Relaxed structures: R-3m CdCN2(11-20) on Pmn21 Ag3PS4(100)

3 cells of CdCN2(11-20) on 2 of Ag3PS4(100), with [2-201] along [001]; the film is strained by +3.9% and −4.1% in the plane and +0.7% along its normal. The learned potential PET-MAD placed the film on the substrate, for up to three pairs of terminations. DFT then relaxed up to 6 Å on each side of the interface, with the rest of the substrate held and the rest of the film rigid, and the same atoms of each slab alone.

The interface (36 Ag, 33 C, 33 Cd, 66 N, 12 P and 48 S atoms), relaxed in r2SCAN+rVV10:
228
Lattice="6.4887 0 0 0 13.7094 0 0 0 56" pbc="T T F"
S 2.306 4.721 7.133
S 2.306 11.575 7.133
Ag 2.639 2.482 7.747
Ag 2.639 9.336 7.747
S 5.258 5.432 8.465
S 5.258 12.287 8.465
P 3.236 5.496 8.755
P 3.236 12.351 8.755
S 2.385 0.536 9.014
S 2.385 7.39 9.014
Ag 6.286 0.552 9.433
Ag 6.286 7.407 9.433
S 2.688 4.559 10.537
S 2.688 11.413 10.537
Ag 3.548 2.122 10.596
Ag 3.548 8.976 10.596
Ag 0.139 4.883 10.706
Ag 0.139 11.738 10.706
S 5.987 2.406 11.021
S 5.987 9.261 11.021
P 0.167 1.339 12.674
S 2.207 1.321 12.674
Ag 3.223 5.852 12.674
S 5.789 6.331 12.674
P 0.167 8.193 12.674
S 2.207 8.176 12.674
Ag 3.223 12.707 12.674
S 5.789 13.186 12.674
S 6.021 2.363 14.349
S 6.021 9.218 14.349
Ag 0.337 4.81 14.361
Ag 0.337 11.664 14.361
Ag 3.581 2.045 14.766
S 2.776 4.492 14.778
Ag 3.581 8.9 14.766
S 2.776 11.346 14.778
S 2.545 0.523 16.453
Ag 6.468 1.003 16.453
P 3.411 5.516 16.453
S 5.451 5.534 16.453
S 2.545 7.378 16.453
Ag 6.468 7.857 16.453
P 3.411 12.371 16.453
S 5.451 12.388 16.453
Ag 3.581 2.045 18.14
S 2.776 4.492 18.128
Ag 3.581 8.9 18.14
S 2.776 11.346 18.128
Ag 0.337 4.81 18.545
Ag 0.337 11.664 18.545
S 6.021 2.363 18.556
S 6.021 9.218 18.556
P 0.167 1.339 20.231
S 2.207 1.321 20.231
Ag 3.223 5.852 20.231
S 5.789 6.331 20.231
P 0.167 8.193 20.231
S 2.207 8.176 20.231
Ag 3.223 12.707 20.231
S 5.789 13.186 20.231
S 6.021 2.363 21.906
Ag 0.337 4.81 21.918
S 6.021 9.218 21.906
Ag 0.337 11.664 21.918
Ag 3.581 2.045 22.323
S 2.776 4.492 22.335
Ag 3.581 8.9 22.323
S 2.776 11.346 22.335
Ag 0.115 0.685 23.771
P 3.4 5.537 24.017
S 5.441 5.51 24.013
Ag 6.482 7.812 23.988
P 3.443 12.289 24.041
S 2.641 0.495 24.078
S 2.612 7.456 24.12
S 5.481 12.179 24.105
Ag 4.043 8.969 25.55
S 5.868 2.249 25.682
S 2.67 4.647 25.74
S 2.731 11.261 25.676
Ag 3.274 2.224 25.833
S 6.474 9.196 26.116
Ag 0.157 4.734 26.189
Ag 0.316 11.768 26.442
Ag 3.023 13.358 27.106
Ag 3.248 6.636 27.254
P 6.044 1.476 27.576
S 5.704 6.4 27.821
S 5.469 13.239 27.913
S 1.578 1.71 28.019
P 0.064 8.313 28.02
S 4.724 2.654 28.646
S 2.025 8.209 28.656
S 5.454 9.474 29.215
Ag 6.329 4.528 29.436
Ag 1.832 13.591 29.562
N 2.002 11.935 30.872
Cd 2.062 6.886 31.114
Cd 6.402 11.115 31.093
C 3.092 11.387 31.124
Cd 4.458 2.159 31.218
N 0.2 2.95 31.226
N 6.439 6.133 31.218
C 5.338 6.703 31.245
N 2.232 1.577 31.338
C 1.223 2.275 31.285
N 4.255 7.248 31.319
N 4.141 10.892 31.465
Cd 4.27 9.021 32.843
N 6.436 12.812 32.81
C 5.46 13.547 32.844
N 4.474 0.573 32.87
N 4.261 3.756 32.868
Cd 0.026 4.518 32.921
C 3.267 4.483 32.861
N 2.284 5.209 32.858
N 2.033 8.328 32.942
C 1.027 9.023 32.937
N 0.02 9.722 32.921
Cd 2.174 13.589 32.889
Cd 4.34 2.172 34.649
N 2.261 12.049 34.598
N 2.09 1.447 34.686
C 1.099 2.171 34.676
N 0.107 2.893 34.667
N 6.407 6.028 34.697
Cd 2.188 6.731 34.662
C 5.416 6.754 34.681
N 4.429 7.48 34.669
N 4.227 10.585 34.709
C 3.249 11.316 34.654
Cd 6.481 11.307 34.658
N 4.441 0.612 36.421
N 4.246 3.713 36.426
Cd 0.016 4.447 36.423
C 3.262 4.447 36.422
N 2.278 5.182 36.421
N 2.083 8.283 36.426
C 1.099 9.017 36.422
Cd 4.342 9.016 36.423
N 0.115 9.751 36.421
N 6.409 12.853 36.426
Cd 2.179 13.586 36.423
C 5.425 13.587 36.422
N 2.083 1.429 38.204
C 1.099 2.162 38.2
Cd 4.342 2.162 38.201
N 0.115 2.897 38.199
N 6.409 5.998 38.204
Cd 2.179 6.731 38.201
C 5.425 6.732 38.2
N 4.441 7.467 38.199
N 4.246 10.568 38.204
Cd 0.016 11.301 38.201
C 3.262 11.302 38.2
N 2.278 12.036 38.199
N 4.441 0.612 39.978
N 4.246 3.713 39.982
Cd 0.016 4.447 39.98
C 3.262 4.447 39.979
N 2.278 5.182 39.978
N 2.083 8.283 39.982
C 1.099 9.017 39.979
Cd 4.342 9.016 39.98
N 0.115 9.751 39.978
N 6.409 12.853 39.982
Cd 2.179 13.586 39.98
C 5.425 13.587 39.979
N 2.083 1.429 41.761
C 1.099 2.162 41.757
Cd 4.342 2.162 41.758
N 0.115 2.897 41.756
N 6.409 5.998 41.761
Cd 2.179 6.731 41.758
C 5.425 6.732 41.757
N 4.441 7.467 41.756
N 4.246 10.568 41.761
Cd 0.016 11.301 41.758
C 3.262 11.302 41.757
N 2.278 12.036 41.756
N 4.441 0.612 43.534
N 4.246 3.713 43.539
Cd 0.016 4.447 43.536
C 3.262 4.447 43.535
N 2.278 5.182 43.534
N 2.083 8.283 43.539
C 1.099 9.017 43.535
Cd 4.342 9.016 43.536
N 0.115 9.751 43.534
N 6.409 12.853 43.539
Cd 2.179 13.586 43.536
C 5.425 13.587 43.535
N 2.092 1.433 45.328
C 1.103 2.16 45.318
Cd 4.347 2.16 45.263
N 0.115 2.887 45.316
N 6.417 6.003 45.328
Cd 2.184 6.729 45.263
C 5.428 6.73 45.318
N 4.44 7.457 45.316
N 4.255 10.573 45.328
Cd 0.021 11.299 45.263
C 3.266 11.3 45.318
N 2.277 12.027 45.316
N 4.401 0.52 46.995
N 4.307 3.79 47.014
C 3.273 4.44 47.019
N 2.238 5.09 46.995
N 2.144 8.36 47.014
C 1.11 9.01 47.019
N 0.075 9.66 46.995
N 6.47 12.93 47.014
C 5.436 13.58 47.019
Cd 0.028 4.44 47.208
Cd 4.353 9.01 47.208
Cd 2.191 13.579 47.208
Cd 4.359 2.15 48.623
Cd 2.196 6.72 48.623
Cd 0.033 11.289 48.623
N 2.23 1.627 48.835
N 0.004 2.676 48.826
N 0.067 6.197 48.835
N 4.33 7.245 48.826
N 4.393 10.766 48.835
N 2.167 11.815 48.826
C 1.117 2.152 48.853
C 5.443 6.722 48.853
C 3.28 11.292 48.853

The strained slab of R-3m CdCN2(11-20) alone (33 C, 33 Cd and 66 N atoms), relaxed in r2SCAN+rVV10:
132
Lattice="6.4887 0 0 0 13.7094 0 0 0 32" pbc="T T F"
C 1.078 2.176 7.147
C 5.404 6.746 7.148
C 3.241 11.316 7.148
N 2.192 1.656 7.179
N 6.452 2.695 7.182
N 0.029 6.226 7.179
N 4.289 7.265 7.182
N 4.355 10.795 7.179
N 2.126 11.835 7.182
Cd 4.322 2.175 7.314
Cd 2.159 6.745 7.315
Cd 6.485 11.315 7.315
Cd 6.484 4.461 8.806
Cd 4.321 9.031 8.807
Cd 2.158 13.601 8.807
N 4.387 0.573 8.957
N 4.255 3.778 8.957
C 3.24 4.461 8.955
N 2.224 5.143 8.957
N 2.093 8.348 8.958
C 1.077 9.03 8.955
N 0.061 9.713 8.957
N 6.418 12.918 8.957
C 5.403 13.6 8.955
N 2.061 1.443 10.662
C 1.075 2.176 10.664
Cd 4.319 2.176 10.712
N 0.089 2.909 10.662
N 6.387 6.013 10.661
Cd 2.157 6.746 10.712
C 5.401 6.746 10.664
N 4.415 7.478 10.662
N 4.224 10.583 10.662
C 3.238 11.316 10.664
Cd 6.482 11.316 10.712
N 2.252 12.048 10.662
N 4.416 0.625 12.44
N 4.222 3.727 12.445
C 3.237 4.46 12.441
Cd 6.481 4.46 12.442
N 2.254 5.195 12.44
N 2.059 8.297 12.445
C 1.075 9.03 12.441
Cd 4.318 9.03 12.442
N 0.091 9.765 12.44
N 6.385 12.867 12.445
Cd 2.155 13.6 12.442
C 5.4 13.6 12.441
N 2.059 1.442 14.223
C 1.075 2.176 14.219
Cd 4.318 2.175 14.22
N 0.091 2.91 14.218
N 6.385 6.012 14.223
Cd 2.155 6.745 14.22
C 5.4 6.745 14.219
N 4.416 7.48 14.218
N 4.222 10.582 14.223
C 3.237 11.315 14.219
Cd 6.481 11.315 14.22
N 2.254 12.05 14.218
N 4.416 0.625 15.996
N 4.222 3.727 16.001
C 3.237 4.46 15.998
Cd 6.481 4.46 15.999
N 2.254 5.195 15.996
N 2.059 8.297 16.001
C 1.075 9.03 15.998
Cd 4.318 9.03 15.999
N 0.091 9.765 15.996
N 6.385 12.867 16.001
Cd 2.155 13.6 15.999
C 5.4 13.6 15.998
N 2.059 1.442 17.78
C 1.075 2.176 17.776
Cd 4.318 2.175 17.777
N 0.091 2.91 17.775
N 6.385 6.012 17.78
Cd 2.155 6.745 17.777
C 5.4 6.745 17.776
N 4.416 7.48 17.775
N 4.222 10.582 17.78
C 3.237 11.315 17.776
Cd 6.481 11.315 17.777
N 2.254 12.05 17.775
N 4.416 0.625 19.553
N 4.222 3.727 19.558
C 3.237 4.46 19.554
Cd 6.481 4.46 19.555
N 2.254 5.195 19.553
N 2.059 8.297 19.558
C 1.075 9.03 19.554
Cd 4.318 9.03 19.555
N 0.091 9.765 19.553
N 6.385 12.867 19.558
Cd 2.155 13.6 19.555
C 5.4 13.6 19.554
N 2.067 1.446 21.347
C 1.079 2.173 21.337
Cd 4.323 2.173 21.282
N 0.09 2.901 21.334
N 6.393 6.016 21.347
Cd 2.16 6.743 21.282
C 5.404 6.743 21.337
N 4.416 7.47 21.334
N 4.23 10.586 21.347
C 3.241 11.313 21.337
Cd 6.486 11.313 21.282
N 2.253 12.04 21.334
N 4.377 0.534 23.014
N 4.283 3.804 23.033
C 3.248 4.454 23.038
N 2.214 5.103 23.014
N 2.12 8.373 23.033
C 1.086 9.023 23.038
N 0.051 9.673 23.014
N 6.446 12.943 23.033
C 5.411 13.593 23.038
Cd 0.003 4.453 23.227
Cd 4.329 9.023 23.227
Cd 2.166 13.593 23.227
Cd 4.335 2.163 24.642
Cd 2.172 6.733 24.642
Cd 0.009 11.303 24.642
N 6.469 2.689 24.845
N 4.306 7.259 24.845
N 2.143 11.829 24.845
N 2.206 1.64 24.854
C 1.093 2.166 24.872
N 0.043 6.21 24.854
C 5.419 6.736 24.872
N 4.368 10.78 24.854
C 3.256 11.306 24.872
